Relaxed structures from a DFT study of SOCl2 adsorbed on bare cubic TaN(100), distorted

They can include metastable forms and reference structures, such as a clean host or a free molecule. Learned potentials proposed many of the starting structures, and made any amorphous part.

A slab (Cl2N48OSTa48), relaxed in r2SCAN+rVV10 with the first 32 atoms held:
100
Lattice="12.4087 0 0 0 12.4087 0 0 0 26" pbc="T T F"
N 0 0 5
N 3.102 0 5
N 6.204 0 5
N 9.306 0 5
Ta 1.551 1.551 5
Ta 4.653 1.551 5
Ta 7.755 1.551 5
Ta 10.858 1.551 5
N 0 3.102 5
N 3.102 3.102 5
N 6.204 3.102 5
N 9.306 3.102 5
Ta 1.551 4.653 5
Ta 4.653 4.653 5
Ta 7.755 4.653 5
Ta 10.858 4.653 5
N 0 6.204 5
N 3.102 6.204 5
N 6.204 6.204 5
N 9.306 6.204 5
Ta 1.551 7.755 5
Ta 4.653 7.755 5
Ta 7.755 7.755 5
Ta 10.858 7.755 5
N 0 9.306 5
N 3.102 9.306 5
N 6.204 9.306 5
N 9.306 9.306 5
Ta 1.551 10.858 5
Ta 4.653 10.858 5
Ta 7.755 10.858 5
Ta 10.858 10.858 5
Ta 9.158 0.026 7.105
N 4.607 1.33 7.11
N 10.889 1.397 7.097
N 1.56 1.734 7.106
Ta 3.305 3.08 7.148
Ta 9.457 3.071 7.127
N 1.578 4.442 7.119
N 7.729 4.469 7.119
N 4.615 4.816 7.105
N 10.832 4.797 7.136
Ta 2.898 6.191 7.135
Ta 9.134 6.183 7.101
N 4.608 7.567 7.107
N 10.849 7.557 7.113
N 1.544 7.938 7.095
N 7.752 7.918 7.144
Ta 3.286 9.292 7.148
Ta 9.467 9.29 7.107
N 1.551 10.64 7.123
N 7.776 10.688 7.103
N 4.603 11.034 7.101
N 10.838 11.019 7.122
Ta 2.881 12.39 7.119
Ta 6.312 0.002 7.244
N 7.74 1.7 7.205
Ta 6.063 3.061 7.224
Ta 0.138 6.174 7.201
Ta 6.285 6.205 7.226
Ta 6.057 9.302 7.206
Ta 0.123 12.399 7.238
Ta 12.267 3.109 7.314
Ta 12.244 9.314 7.279
Ta 1.447 1.512 9.204
Ta 4.736 1.578 9.213
Ta 1.439 4.593 9.218
Ta 4.751 4.745 9.221
Ta 7.627 4.778 9.222
Ta 1.523 7.714 9.181
Ta 4.762 7.708 9.218
Ta 7.625 7.674 9.234
Ta 10.931 7.866 9.211
Ta 1.458 10.848 9.206
Ta 4.742 10.874 9.199
Ta 7.653 10.973 9.196
N 9.305 12.365 9.246
N 9.23 3.174 9.264
N 9.276 6.242 9.298
N 9.258 9.279 9.284
Ta 10.821 1.641 9.414
N 3.122 3.101 9.372
Ta 10.938 4.598 9.405
N 3.075 6.184 9.41
N 3.144 9.303 9.378
Ta 10.958 10.737 9.405
N 3.057 12.406 9.377
Ta 7.686 1.505 9.465
N 12.406 6.23 9.479
N 12.357 12.401 9.519
N 6.21 3.139 9.565
N 0.138 9.237 9.615
N 6.228 9.317 9.57
N 6.121 0.006 9.712
N 0.056 3.045 9.687
N 6.168 6.224 9.878
O 8.319 1.501 11.31
S 9.949 1.567 11.68
Cl 10.737 4.879 11.749
Cl 10.744 10.52 11.761

A slab (Cl2N48OSTa48), relaxed in r2SCAN+rVV10 with the first 32 atoms held:
100
Lattice="12.4087 0 0 0 12.4087 0 0 0 26" pbc="T T F"
N 0 0 5
N 3.102 0 5
N 6.204 0 5
N 9.306 0 5
Ta 1.551 1.551 5
Ta 4.653 1.551 5
Ta 7.755 1.551 5
Ta 10.858 1.551 5
N 0 3.102 5
N 3.102 3.102 5
N 6.204 3.102 5
N 9.306 3.102 5
Ta 1.551 4.653 5
Ta 4.653 4.653 5
Ta 7.755 4.653 5
Ta 10.858 4.653 5
N 0 6.204 5
N 3.102 6.204 5
N 6.204 6.204 5
N 9.306 6.204 5
Ta 1.551 7.755 5
Ta 4.653 7.755 5
Ta 7.755 7.755 5
Ta 10.858 7.755 5
N 0 9.306 5
N 3.102 9.306 5
N 6.204 9.306 5
N 9.306 9.306 5
Ta 1.551 10.858 5
Ta 4.653 10.858 5
Ta 7.755 10.858 5
Ta 10.858 10.858 5
Ta 9.178 0.084 7.119
N 4.588 1.368 7.107
N 10.91 1.39 7.135
N 1.599 1.724 7.101
Ta 9.418 3.037 7.117
N 1.618 4.491 7.104
N 7.743 4.489 7.095
N 10.812 4.783 7.137
N 4.665 4.877 7.076
Ta 2.925 6.244 7.137
Ta 9.135 6.219 7.136
N 10.857 7.542 7.111
N 1.531 7.935 7.106
N 7.761 7.959 7.08
Ta 3.256 9.293 7.149
Ta 6.037 9.329 7.112
Ta 9.46 9.274 7.13
N 1.524 10.638 7.091
N 7.818 10.738 7.118
N 4.577 11.028 7.113
N 10.828 11.033 7.128
Ta 6.266 0.004 7.229
N 7.687 1.724 7.155
Ta 3.303 3.12 7.153
Ta 6.038 3.113 7.224
Ta 12.334 3.105 7.237
Ta 0.167 6.191 7.212
N 4.649 7.617 7.171
Ta 0.165 12.384 7.219
Ta 2.865 12.374 7.151
Ta 6.351 6.278 7.264
Ta 12.28 9.289 7.284
Ta 4.764 1.462 9.234
Ta 1.425 1.637 9.234
Ta 10.956 1.67 9.24
Ta 4.662 4.537 9.175
Ta 10.963 4.541 9.235
Ta 1.411 4.568 9.23
Ta 7.69 4.713 9.192
Ta 10.927 7.842 9.206
Ta 10.95 10.783 9.216
Ta 4.78 10.987 9.219
Ta 7.637 11.003 9.222
N 3.096 0.042 9.334
Ta 7.62 1.451 9.257
N 3.117 6.175 9.3
N 3.161 9.31 9.3
N 6.203 9.368 9.317
N 9.301 0.011 9.364
N 3.106 3.069 9.427
N 9.287 3.101 9.385
N 9.309 6.186 9.371
Ta 1.471 7.722 9.384
Ta 7.653 7.667 9.376
N 9.304 9.332 9.362
Ta 1.51 10.881 9.371
N 12.328 0.036 9.503
N 6.124 6.068 9.506
N 12.322 6.164 9.492
Ta 4.797 7.708 9.507
N 6.236 3.089 9.586
N 0.033 9.309 9.59
N 12.402 3.102 9.933
N 6.192 0.007 9.953
O 5.258 7.822 11.386
Cl 1.635 7.508 11.73
S 6.904 7.805 11.729
Cl 1.675 11.074 11.73

A slab (Cl2N48OSTa48), relaxed in r2SCAN+rVV10 with the first 32 atoms held:
100
Lattice="12.4087 0 0 0 12.4087 0 0 0 26" pbc="T T F"
N 0 0 5
N 3.102 0 5
N 6.204 0 5
N 9.306 0 5
Ta 1.551 1.551 5
Ta 4.653 1.551 5
Ta 7.755 1.551 5
Ta 10.858 1.551 5
N 0 3.102 5
N 3.102 3.102 5
N 6.204 3.102 5
N 9.306 3.102 5
Ta 1.551 4.653 5
Ta 4.653 4.653 5
Ta 7.755 4.653 5
Ta 10.858 4.653 5
N 0 6.204 5
N 3.102 6.204 5
N 6.204 6.204 5
N 9.306 6.204 5
Ta 1.551 7.755 5
Ta 4.653 7.755 5
Ta 7.755 7.755 5
Ta 10.858 7.755 5
N 0 9.306 5
N 3.102 9.306 5
N 6.204 9.306 5
N 9.306 9.306 5
Ta 1.551 10.858 5
Ta 4.653 10.858 5
Ta 7.755 10.858 5
Ta 10.858 10.858 5
Ta 0.206 0.009 7.125
N 10.863 1.343 7.081
N 4.664 1.361 7.099
N 1.56 1.727 7.123
N 7.756 1.724 7.083
Ta 6.058 3.092 7.136
Ta 12.236 3.072 7.14
N 1.562 4.431 7.09
N 7.761 4.474 7.142
N 4.672 4.808 7.133
N 10.908 4.814 7.125
Ta 0.216 6.18 7.15
Ta 6.366 6.193 7.105
N 4.674 7.582 7.14
N 10.919 7.555 7.104
N 1.506 7.929 7.112
Ta 6.075 9.308 7.125
N 1.509 10.672 7.106
N 7.766 10.682 7.128
N 4.664 11.013 7.114
N 10.851 11.055 7.075
Ta 6.387 12.403 7.103
Ta 9.447 3.079 7.244
Ta 2.984 6.179 7.213
Ta 9.231 6.197 7.227
N 7.76 7.918 7.153
Ta 3.194 9.297 7.222
Ta 9.451 9.312 7.218
Ta 12.209 9.306 7.162
Ta 2.95 12.404 7.203
Ta 9.122 0.006 7.251
Ta 3.252 3.081 7.291
Ta 4.574 1.644 9.204
Ta 10.792 1.624 9.187
Ta 1.593 4.715 9.191
Ta 10.734 4.725 9.236
Ta 7.875 4.777 9.245
Ta 7.885 7.656 9.247
Ta 10.759 7.679 9.222
Ta 1.659 7.861 9.23
Ta 4.53 7.865 9.244
Ta 4.536 10.744 9.219
Ta 1.671 10.785 9.214
Ta 10.831 10.78 9.174
N 6.128 12.373 9.224
N 6.235 3.099 9.316
N 12.374 3.149 9.342
N 6.228 6.233 9.32
N 0.029 12.367 9.278
Ta 1.651 1.547 9.38
Ta 7.828 1.456 9.391
Ta 4.586 4.57 9.391
N 0.025 6.224 9.403
N 6.195 9.303 9.368
N 12.393 9.281 9.433
N 3.116 6.241 9.517
Ta 7.813 10.989 9.451
N 3.153 12.38 9.496
N 9.482 12.387 9.479
N 3.021 3.139 9.579
N 9.267 3.126 9.574
N 9.275 9.306 9.557
N 9.336 6.217 9.904
N 3.088 9.304 9.912
O 7.666 11.441 11.347
S 7.631 0.673 11.699
Cl 1.382 1.441 11.741
Cl 4.83 4.606 11.757

A slab (Cl2N48OSTa48), relaxed in rev-vdW-DF2 with the first 32 atoms held:
100
Lattice="12.4534 0 0 0 12.4534 0 0 0 26.0936" pbc="T T F"
N 0 0 5.018
N 3.113 0 5.018
N 6.226 0 5.018
N 9.339 0 5.018
Ta 1.557 1.557 5.018
Ta 4.67 1.557 5.018
Ta 7.783 1.557 5.018
Ta 10.897 1.557 5.018
N 0 3.113 5.018
N 3.113 3.113 5.018
N 6.226 3.113 5.018
N 9.339 3.113 5.018
Ta 1.557 4.67 5.018
Ta 4.67 4.67 5.018
Ta 7.783 4.67 5.018
Ta 10.897 4.67 5.018
N 0 6.226 5.018
N 3.113 6.226 5.018
N 6.226 6.226 5.018
N 9.339 6.226 5.018
Ta 1.557 7.783 5.018
Ta 4.67 7.783 5.018
Ta 7.783 7.783 5.018
Ta 10.897 7.783 5.018
N 0 9.339 5.018
N 3.113 9.339 5.018
N 6.226 9.339 5.018
N 9.339 9.339 5.018
Ta 1.557 10.897 5.018
Ta 4.67 10.897 5.018
Ta 7.783 10.897 5.018
Ta 10.897 10.897 5.018
Ta 6.415 0 7.145
N 4.684 1.371 7.128
N 10.91 1.371 7.121
N 1.561 1.719 7.138
N 7.781 1.734 7.109
N 1.57 4.475 7.135
N 4.675 4.825 7.146
N 4.685 11.06 7.145
N 10.892 11.071 7.121
Ta 0.183 0.002 7.156
Ta 2.973 0.001 7.244
Ta 9.17 0.008 7.228
Ta 6.074 3.11 7.179
Ta 12.305 3.099 7.171
N 7.784 4.49 7.159
N 10.92 4.832 7.173
Ta 0.178 6.217 7.173
Ta 3.003 6.208 7.248
Ta 6.376 6.208 7.155
N 4.688 7.612 7.16
N 10.924 7.593 7.152
N 7.78 7.94 7.171
N 1.543 7.956 7.155
Ta 6.094 9.342 7.165
Ta 12.29 9.331 7.19
N 1.542 10.716 7.151
N 7.791 10.726 7.153
Ta 3.257 3.097 7.277
Ta 9.464 3.093 7.276
Ta 9.238 6.217 7.261
Ta 3.231 9.334 7.258
Ta 9.465 9.343 7.251
Ta 4.599 1.623 9.238
Ta 10.836 1.636 9.236
Ta 1.592 4.73 9.244
Ta 4.578 10.811 9.25
Ta 10.877 10.816 9.228
Ta 10.808 4.686 9.281
Ta 7.866 4.752 9.268
Ta 7.875 7.729 9.272
Ta 1.614 7.817 9.265
Ta 10.834 7.775 9.263
Ta 4.577 7.851 9.271
Ta 1.633 10.871 9.254
N 0.011 12.42 9.347
N 6.164 12.428 9.284
Ta 1.629 1.537 9.416
Ta 7.843 1.495 9.422
N 6.251 3.107 9.377
N 12.427 3.153 9.406
Ta 4.61 4.621 9.425
N 6.24 6.255 9.386
N 6.223 9.338 9.432
N 0.011 6.241 9.465
N 12.446 9.32 9.503
Ta 7.835 10.991 9.479
N 9.476 12.436 9.453
N 3.048 3.14 9.557
N 9.307 3.139 9.636
N 3.116 6.26 9.576
N 9.318 9.339 9.619
N 3.163 12.423 9.55
N 9.377 6.24 9.746
N 3.077 9.329 9.761
O 7.735 11.488 11.377
S 7.712 0.689 11.736
Cl 1.417 1.464 11.788
Cl 4.813 4.612 11.799

A slab (Cl2N48OSTa48), relaxed in vdW-DF2 with the first 32 atoms held:
100
Lattice="12.7711 0 0 0 12.7711 0 0 0 26.7592" pbc="T T F"
N 0 0 5.146
N 3.193 0 5.146
N 6.385 0 5.146
N 9.578 0 5.146
Ta 1.596 1.596 5.146
Ta 4.789 1.596 5.146
Ta 7.981 1.596 5.146
Ta 11.175 1.596 5.146
N 0 3.193 5.146
N 3.193 3.193 5.146
N 6.385 3.193 5.146
N 9.578 3.193 5.146
Ta 1.596 4.789 5.146
Ta 4.789 4.789 5.146
Ta 7.981 4.789 5.146
Ta 11.175 4.789 5.146
N 0 6.385 5.146
N 3.193 6.385 5.146
N 6.385 6.385 5.146
N 9.578 6.385 5.146
Ta 1.596 7.981 5.146
Ta 4.789 7.981 5.146
Ta 7.981 7.981 5.146
Ta 11.175 7.981 5.146
N 0 9.578 5.146
N 3.193 9.578 5.146
N 6.385 9.578 5.146
N 9.578 9.578 5.146
Ta 1.596 11.175 5.146
Ta 4.789 11.175 5.146
Ta 7.981 11.175 5.146
Ta 11.175 11.175 5.146
N 4.821 1.397 7.315
N 11.192 1.38 7.314
N 7.954 1.79 7.27
Ta 6.216 3.205 7.346
Ta 12.57 3.164 7.345
N 1.593 4.545 7.313
Ta 6.538 6.4 7.316
N 11.261 7.773 7.323
N 1.536 8.143 7.344
Ta 6.271 9.565 7.336
N 1.542 10.983 7.326
N 8.013 10.989 7.334
N 4.808 11.314 7.331
N 11.149 11.376 7.283
Ta 6.591 12.754 7.335
Ta 9.373 0.02 7.45
N 1.577 1.763 7.361
N 7.966 4.626 7.384
N 11.23 4.946 7.352
N 4.804 4.955 7.374
Ta 3.069 6.348 7.446
Ta 0.231 6.354 7.356
N 4.8 7.81 7.383
N 7.991 8.148 7.404
Ta 9.737 9.572 7.429
Ta 12.555 9.576 7.38
Ta 0.217 12.768 7.353
Ta 3.037 12.759 7.383
Ta 3.326 3.162 7.502
Ta 9.707 3.173 7.456
Ta 9.517 6.383 7.476
Ta 3.268 9.557 7.471
Ta 4.663 1.7 9.481
Ta 11.044 1.677 9.474
Ta 1.634 4.919 9.485
Ta 11.028 4.867 9.547
Ta 11.066 7.859 9.536
Ta 4.643 11.045 9.519
Ta 1.739 11.076 9.511
Ta 11.162 11.051 9.46
N 0.046 12.731 9.509
N 6.305 12.722 9.488
N 6.383 3.172 9.571
N 12.71 3.212 9.57
Ta 8.134 4.955 9.562
N 6.449 6.41 9.579
Ta 8.154 7.86 9.569
Ta 1.73 8.139 9.557
Ta 4.641 8.13 9.568
N 6.35 9.601 9.625
Ta 8.045 1.51 9.701
Ta 1.718 1.621 9.711
Ta 4.719 4.66 9.715
N 0.015 6.395 9.661
N 12.765 9.557 9.698
N 3.216 12.746 9.743
N 9.753 12.719 9.721
N 3.211 6.436 9.799
N 9.547 9.587 9.822
Ta 8.02 11.338 9.804
N 9.518 3.23 9.858
N 3.087 3.262 9.87
N 9.616 6.395 10.283
N 3.188 9.591 10.29
O 7.906 11.797 11.708
S 7.892 0.75 12.064
Cl 1.43 1.514 12.106
Cl 4.978 4.742 12.121
